Relaxed structures from a DFT study of the step O-H* + SiMe3(NMe2) → O-SiMe2(NMe2)* + CH4 on amorphous SiO2 with 4.1 OH per nm²

They can include metastable forms, forms that only their symmetry keeps from distorting, and reference structures, such as a clean host or a free molecule. Many lattices were held, and may come from another functional. Learned potentials proposed many of the starting structures, and made any amorphous part.

A slab (4 C, 23 H, 1 N, 60 O and 30 Si atoms), relaxed in r2SCAN+rVV10 with the first 34 atoms held:
118
Lattice="12.0481 0 0 -0.1842 12.0409 0 0 0 23" pbc="T T F"
H 6.495 8.504 4.75
H 5.891 4.253 4.939
H 1.397 2.37 4.971
H 11.44 11.547 4.986
O 0.269 11.591 5.368
O 0.771 2.226 5.683
O 8.161 3.645 5.842
H 10.633 4.226 5.962
Si 6.606 3.958 6.186
Si 6.571 8.685 6.199
Si 0.771 0.764 6.404
O 7.192 10.182 6.494
H 2.94 4.14 6.634
Si 9.444 3.98 6.777
O 7.549 7.546 6.842
O 5.076 8.57 6.836
O 5.941 2.668 6.897
O 2.237 0.405 6.96
O 6.488 5.182 7.231
O 9.145 0.083 7.454
O 11.695 0.874 7.534
O 9.067 5.368 7.56
O 3.884 10.753 7.625
O 9.703 2.679 7.701
Si 7.654 6.183 7.718
Si 7.948 10.878 7.75
Si 3.326 0.06 8.097
Si 10.2 1.178 8.051
Si 4.285 9.267 8.062
O 8.806 9.659 8.397
O 2.968 8.441 8.585
O 6.863 11.426 8.851
O 5.329 9.28 9.312
O 2.308 11.819 9.435
Si 3.018 4.291 8.075
O 3.002 5.886 8.209
O 4.47 1.165 8.41
Si 5.365 2.515 8.418
O 4.388 3.751 8.741
O 1.81 3.562 8.878
O 7.318 6.415 9.286
Si 2.844 7.019 9.318
O 6.531 2.615 9.554
O 10.353 1.097 9.653
O 1.393 6.792 10.012
Si 9.19 9.474 9.971
O 11.732 3.287 10.285
O 4.128 7.025 10.324
O 10.668 10.006 10.283
Si 1.302 3.305 10.396
O 9.039 3.188 10.508
O 8.999 7.958 10.46
Si 7.102 11.495 10.456
Si 10.451 2.377 10.65
Si 7.656 7.078 10.717
Si 4.959 8.396 10.659
O 7.969 0.862 10.798
Si 7.611 2.436 10.754
Si 2.005 0.27 10.893
O 8.164 10.356 10.858
O 1.94 1.908 10.965
O 0.332 11.771 11.144
O 6.404 7.992 11.24
O 1.724 4.573 11.351
Si 1.179 6.114 11.477
O 5.851 11.337 11.47
O 3.969 9.254 11.6
Si 11.406 10.579 11.602
O 7.945 6.046 11.919
O 2.758 11.616 12.025
O 10.721 1.856 12.146
O 11.729 6.089 12.1
O 0.177 9.311 12.182
O 7.125 2.778 12.258
O 1.965 7.175 12.44
Si 3.363 10.264 12.71
O 10.354 11.264 12.66
Si 1.155 8.424 13.136
Si 5.944 11.293 13.123
Si 10.303 0.745 13.24
H 8.013 10.436 13.237
H 1.038 2.433 13.384
Si 8.266 6.461 13.476
O 9.74 7.165 13.486
O 8.757 1.016 13.606
Si 7.365 1.89 13.624
Si 11.211 6.511 13.612
O 2.276 9.478 13.634
O 7.132 10.287 13.604
O 6.226 0.746 13.694
O 4.566 10.686 13.688
H 1.962 3.866 13.86
H 7.057 8.345 13.869
O 7.143 7.411 14.114
C 1.53 2.928 14.22
O 0.181 7.668 14.196
O 8.372 5.113 14.384
O 11.251 0.936 14.519
H 2.358 2.294 14.57
H 9.307 4.95 14.637
O 11.073 5.227 14.572
H 7.519 3.75 14.795
H 11.679 4.406 14.753
O 7.234 2.817 14.917
N 0.551 3.206 15.283
Si 11.704 1.781 15.849
H 1.558 4.912 16.007
H 9.535 2.929 16.181
H 1.649 0.374 16.263
C 1.201 3.947 16.379
C 0.765 0.67 16.835
C 10.222 2.345 16.798
H 2.059 3.402 16.792
H 0.046 11.796 17.107
H 9.662 1.477 17.158
H 0.485 4.143 17.18
H 10.491 2.946 17.671
H 1.104 1.143 17.76

A slab (4 C, 23 H, 1 N, 60 O and 30 Si atoms), relaxed in rev-vdW-DF2 with the first 34 atoms held:
118
Lattice="12.0481 0 0 -0.1842 12.0409 0 0 0 23" pbc="T T F"
H 6.495 8.504 4.75
H 5.891 4.253 4.939
H 1.397 2.37 4.971
H 11.44 11.547 4.986
O 0.269 11.591 5.368
O 0.771 2.226 5.683
O 8.161 3.645 5.842
H 10.633 4.226 5.962
Si 6.606 3.958 6.186
Si 6.571 8.685 6.199
Si 0.771 0.764 6.404
O 7.192 10.182 6.494
H 2.94 4.14 6.634
Si 9.444 3.98 6.777
O 7.549 7.546 6.842
O 5.076 8.57 6.836
O 5.941 2.668 6.897
O 2.237 0.405 6.96
O 6.488 5.182 7.231
O 9.145 0.083 7.454
O 11.695 0.874 7.534
O 9.067 5.368 7.56
O 3.884 10.753 7.625
O 9.703 2.679 7.701
Si 7.654 6.183 7.718
Si 7.948 10.878 7.75
Si 3.326 0.06 8.097
Si 10.2 1.178 8.051
Si 4.285 9.267 8.062
O 8.806 9.659 8.397
O 2.968 8.441 8.585
O 6.863 11.426 8.851
O 5.329 9.28 9.312
O 2.308 11.819 9.435
Si 3.003 4.286 8.077
O 2.936 5.892 8.199
O 4.474 1.169 8.431
Si 5.367 2.531 8.434
O 4.391 3.782 8.763
O 1.799 3.523 8.876
O 7.309 6.399 9.302
Si 2.822 7.019 9.334
O 6.536 2.636 9.577
O 10.354 1.097 9.669
Si 9.205 9.461 9.978
O 1.365 6.822 10.054
O 11.734 3.309 10.312
O 4.132 6.994 10.328
O 10.694 10 10.289
Si 1.314 3.301 10.419
O 9.027 7.932 10.472
Si 7.104 11.49 10.471
O 9.039 3.214 10.55
Si 10.453 2.382 10.681
Si 7.664 7.06 10.742
Si 4.957 8.383 10.668
O 7.972 0.865 10.837
Si 7.604 2.451 10.798
Si 2.029 0.263 10.919
O 8.173 10.344 10.88
O 1.965 1.908 11.009
O 0.348 11.763 11.193
O 6.411 7.994 11.267
O 1.758 4.575 11.374
Si 1.179 6.113 11.524
O 5.849 11.32 11.501
O 3.944 9.229 11.616
Si 11.41 10.564 11.641
O 7.943 6.029 11.964
O 2.799 11.623 12.062
O 10.742 1.861 12.187
O 11.721 6.07 12.157
O 0.165 9.277 12.232
O 7.102 2.793 12.309
O 1.984 7.158 12.507
O 10.341 11.25 12.703
Si 3.376 10.248 12.753
Si 1.158 8.41 13.207
Si 5.97 11.272 13.166
Si 10.314 0.747 13.291
H 8.069 10.428 13.262
H 1.1 2.43 13.467
Si 8.246 6.462 13.536
O 9.731 7.176 13.555
O 7.184 10.275 13.647
O 8.763 1.033 13.672
Si 7.352 1.9 13.688
Si 11.203 6.493 13.683
O 2.274 9.487 13.702
O 4.598 10.631 13.743
O 6.216 0.735 13.75
H 2.004 3.894 13.945
H 7.056 8.371 13.933
O 7.107 7.419 14.168
C 1.58 2.944 14.311
O 0.188 7.647 14.285
O 8.356 5.11 14.461
O 11.285 0.923 14.571
O 11.047 5.192 14.64
H 2.421 2.321 14.677
H 9.309 4.942 14.7
H 11.688 4.374 14.837
H 7.504 3.767 14.872
O 7.203 2.825 14.994
N 0.583 3.215 15.368
Si 11.744 1.759 15.924
H 1.589 4.93 16.105
H 1.712 0.339 16.273
H 9.543 2.873 16.294
C 1.216 3.961 16.479
C 0.833 0.627 16.873
C 10.257 2.296 16.902
H 2.072 3.411 16.913
H 0.114 11.742 17.142
H 9.718 1.408 17.272
H 0.481 4.167 17.271
H 1.193 1.088 17.807
H 10.533 2.903 17.779

A slab (4 C, 23 H, 1 N, 60 O and 30 Si atoms), relaxed in PBEsol with the first 34 atoms held:
118
Lattice="12.0481 0 0 -0.1842 12.0409 0 0 0 23" pbc="T T F"
H 6.495 8.504 4.75
H 5.891 4.253 4.939
H 1.397 2.37 4.971
H 11.44 11.547 4.986
O 0.269 11.591 5.368
O 0.771 2.226 5.683
O 8.161 3.645 5.842
H 10.633 4.226 5.962
Si 6.606 3.958 6.186
Si 6.571 8.685 6.199
Si 0.771 0.764 6.404
O 7.192 10.182 6.494
H 2.94 4.14 6.634
Si 9.444 3.98 6.777
O 7.549 7.546 6.842
O 5.076 8.57 6.836
O 5.941 2.668 6.897
O 2.237 0.405 6.96
O 6.488 5.182 7.231
O 9.145 0.083 7.454
O 11.695 0.874 7.534
O 9.067 5.368 7.56
O 3.884 10.753 7.625
O 9.703 2.679 7.701
Si 7.654 6.183 7.718
Si 7.948 10.878 7.75
Si 3.326 0.06 8.097
Si 10.2 1.178 8.051
Si 4.285 9.267 8.062
O 8.806 9.659 8.397
O 2.968 8.441 8.585
O 6.863 11.426 8.851
O 5.329 9.28 9.312
O 2.308 11.819 9.435
Si 3.01 4.288 8.087
O 2.96 5.893 8.203
O 4.472 1.17 8.414
Si 5.366 2.527 8.427
O 4.396 3.775 8.763
O 1.807 3.542 8.897
O 7.317 6.397 9.299
Si 2.831 7.019 9.337
O 6.534 2.617 9.567
O 10.365 1.092 9.661
Si 9.191 9.464 9.979
O 1.379 6.803 10.053
O 11.733 3.305 10.313
O 4.129 7.005 10.338
O 10.679 9.993 10.303
Si 1.309 3.302 10.429
O 9.043 3.203 10.532
O 9.018 7.935 10.46
Si 7.104 11.489 10.468
Si 10.454 2.374 10.669
Si 7.661 7.066 10.735
Si 4.958 8.389 10.664
O 7.995 0.855 10.808
Si 7.614 2.432 10.772
Si 2.015 0.261 10.91
O 8.159 10.337 10.885
O 1.947 1.903 11.011
O 0.338 11.755 11.166
O 6.407 7.991 11.256
O 1.748 4.565 11.394
Si 1.188 6.11 11.527
O 5.852 11.356 11.503
O 3.971 9.243 11.626
Si 11.415 10.557 11.638
O 7.944 6.046 11.961
O 2.776 11.614 12.05
O 10.741 1.851 12.173
O 11.736 6.078 12.161
O 0.182 9.281 12.223
O 7.108 2.774 12.278
O 1.999 7.159 12.497
Si 3.374 10.256 12.745
O 10.373 11.245 12.718
Si 1.168 8.406 13.192
Si 5.955 11.304 13.164
Si 10.316 0.741 13.274
H 8.036 10.458 13.274
Si 8.266 6.498 13.522
O 9.749 7.209 13.516
O 8.756 0.986 13.627
H 1.033 2.585 13.568
O 7.148 10.286 13.647
Si 7.378 1.9 13.657
Si 11.207 6.505 13.679
O 2.286 9.478 13.691
O 4.576 10.683 13.739
O 6.221 0.761 13.767
H 7.086 8.42 13.909
H 1.859 4.071 14.122
O 7.144 7.467 14.154
O 0.202 7.652 14.276
C 1.456 3.095 14.447
O 8.393 5.155 14.454
O 11.258 0.963 14.569
O 11.019 5.223 14.641
H 9.372 5.022 14.673
H 2.301 2.496 14.837
H 7.626 3.815 14.77
O 7.317 2.867 14.935
H 11.634 4.34 14.937
N 0.412 3.302 15.463
Si 11.627 1.778 15.953
H 1.702 0.531 16.334
H 9.298 2.608 16.27
H 1.321 5.007 16.324
C 0.983 4.001 16.629
C 0.773 0.716 16.9
C 10.102 2.204 16.912
H 1.849 3.456 17.049
H 0.126 11.776 17.101
H 9.707 1.288 17.385
H 0.219 4.125 17.413
H 10.303 2.928 17.719
H 1.044 1.162 17.871
